Relaxed structures: Im-3m W(100) on Fm-3m SrSe(100)

2 cells of W(100) on 1 of SrSe(100), with [011] along [011]; the film is strained by −1.1% and −1.1% in the plane and +0.9% along its normal. The learned potential PET-MAD placed the film on the substrate, for up to three pairs of terminations. DFT then relaxed up to 6 Å on each side of the interface, with the rest of the substrate held and the rest of the film rigid, and the same atoms of each slab alone.

The interface (Se6Sr6W16), relaxed in r2SCAN+rVV10:
28
Lattice="4.4203 0 0 0 4.4203 0 0 0 43.2" pbc="T T F"
Se 0.001 0.004 7.002
Sr 2.212 2.214 7.083
Sr 0.005 0.005 10.121
Se 2.211 2.214 10.146
Se 0 0 13.257
Sr 2.21 2.21 13.257
Sr 0 0 16.382
Se 2.21 2.21 16.382
Sr 2.207 2.203 19.513
Se 4.417 4.414 19.483
Sr 4.415 4.407 22.539
Se 2.203 2.196 22.745
W 3.264 1.361 25.206
W 1.135 3.018 25.205
W 1.092 1.044 26.731
W 3.306 3.335 26.731
W 3.306 1.094 28.354
W 1.092 3.285 28.354
W 1.094 1.086 29.925
W 3.304 3.293 29.925
W 3.304 1.084 31.533
W 1.094 3.294 31.533
W 1.095 1.085 33.093
W 3.305 3.295 33.093
W 3.307 1.085 34.748
W 1.097 3.296 34.748
W 1.103 1.085 36.171
W 3.313 3.295 36.171

The strained slab of Im-3m W(100) alone (W16), relaxed in r2SCAN+rVV10:
16
Lattice="4.4203 0 0 0 4.4203 0 0 0 24" pbc="T T F"
W 3.04 1.075 6.52
W 1.349 3.286 6.52
W 1.058 1.076 8.033
W 3.331 3.286 8.033
W 3.288 1.076 9.646
W 1.101 3.286 9.646
W 1.088 1.076 11.217
W 3.301 3.286 11.217
W 3.299 1.076 12.827
W 1.089 3.286 12.827
W 1.09 1.076 14.387
W 3.3 3.287 14.387
W 3.302 1.077 16.042
W 1.092 3.287 16.042
W 1.098 1.077 17.465
W 3.308 3.287 17.465
